Relaxed structures from a DFT study of a single Mo adatom on Co(10-10)

They can include metastable forms and reference structures, such as a clean host or a free molecule. Learned potentials proposed many of the starting structures, and made any amorphous part.

A clean slab (Co64, net moment 117 μB), relaxed in r2SCAN+rVV10 with the first 24 atoms held:
64
Lattice="9.8556 0 0 0 8.0136 0 0 0 22.6" pbc="T T F"
Co 0 0 2
Co 2.464 0 2
Co 4.928 0 2
Co 7.392 0 2
Co 0 4.007 2
Co 2.464 4.007 2
Co 4.928 4.007 2
Co 7.392 4.007 2
Co 1.232 2.003 2.711
Co 3.696 2.003 2.711
Co 6.16 2.003 2.711
Co 8.624 2.003 2.711
Co 1.232 6.01 2.711
Co 3.696 6.01 2.711
Co 6.16 6.01 2.711
Co 8.624 6.01 2.711
Co 1.232 0 4.134
Co 3.696 0 4.134
Co 6.16 0 4.134
Co 8.624 0 4.134
Co 1.232 4.007 4.134
Co 3.696 4.007 4.134
Co 6.16 4.007 4.134
Co 8.624 4.007 4.134
Co 0 2.003 4.842
Co 2.464 2.003 4.842
Co 4.928 2.003 4.842
Co 7.392 2.003 4.842
Co 0 6.01 4.842
Co 2.464 6.01 4.842
Co 4.928 6.01 4.842
Co 7.392 6.01 4.842
Co 0 0 6.284
Co 2.464 0 6.284
Co 4.928 0 6.284
Co 7.392 0 6.284
Co 0 4.007 6.284
Co 2.464 4.007 6.284
Co 4.928 4.007 6.284
Co 7.392 4.007 6.284
Co 1.232 2.003 6.995
Co 3.696 2.003 6.995
Co 6.16 2.003 6.995
Co 8.624 2.003 6.995
Co 1.232 6.01 6.995
Co 3.696 6.01 6.995
Co 6.16 6.01 6.995
Co 8.624 6.01 6.995
Co 1.232 0 8.42
Co 3.696 0 8.42
Co 6.16 0 8.42
Co 8.624 0 8.42
Co 1.232 4.007 8.42
Co 3.696 4.007 8.42
Co 6.16 4.007 8.42
Co 8.624 4.007 8.42
Co 0 2.003 9.045
Co 2.464 2.003 9.045
Co 4.928 2.003 9.045
Co 7.392 2.003 9.045
Co 0 6.01 9.045
Co 2.464 6.01 9.045
Co 4.928 6.01 9.045
Co 7.392 6.01 9.045

A clean slab (Co64, net moment 110.8 μB), relaxed in RPBE with the first 24 atoms held:
64
Lattice="10.0624 0 0 0 8.1817 0 0 0 23.0741" pbc="T T F"
Co 0 0 2.042
Co 2.516 0 2.042
Co 5.031 0 2.042
Co 7.547 0 2.042
Co 0 4.091 2.042
Co 2.516 4.091 2.042
Co 5.031 4.091 2.042
Co 7.547 4.091 2.042
Co 1.258 2.046 2.768
Co 3.773 2.046 2.768
Co 6.289 2.046 2.768
Co 8.805 2.046 2.768
Co 1.258 6.136 2.768
Co 3.773 6.136 2.768
Co 6.289 6.136 2.768
Co 8.805 6.136 2.768
Co 1.258 0 4.221
Co 3.773 0 4.221
Co 6.289 0 4.221
Co 8.805 0 4.221
Co 1.258 4.091 4.221
Co 3.773 4.091 4.221
Co 6.289 4.091 4.221
Co 8.805 4.091 4.221
Co 0 2.046 4.93
Co 2.516 2.046 4.93
Co 5.031 2.046 4.93
Co 7.547 2.046 4.93
Co 0 6.136 4.93
Co 2.516 6.136 4.93
Co 5.031 6.136 4.93
Co 7.547 6.136 4.93
Co 0 0 6.406
Co 2.516 0 6.406
Co 5.031 0 6.406
Co 7.547 0 6.406
Co 0 4.091 6.406
Co 2.516 4.091 6.406
Co 5.031 4.091 6.406
Co 7.547 4.091 6.406
Co 1.258 2.046 7.118
Co 3.773 2.046 7.118
Co 6.289 2.046 7.118
Co 8.805 2.046 7.118
Co 1.258 6.136 7.118
Co 3.773 6.136 7.118
Co 6.289 6.136 7.118
Co 8.805 6.136 7.118
Co 1.258 0 8.583
Co 3.773 0 8.583
Co 6.289 0 8.583
Co 8.805 0 8.583
Co 1.258 4.091 8.583
Co 3.773 4.091 8.583
Co 6.289 4.091 8.583
Co 8.805 4.091 8.583
Co 0 2.046 9.207
Co 2.516 2.046 9.207
Co 5.031 2.046 9.207
Co 7.547 2.046 9.207
Co 0 6.136 9.207
Co 2.516 6.136 9.207
Co 5.031 6.136 9.207
Co 7.547 6.136 9.207
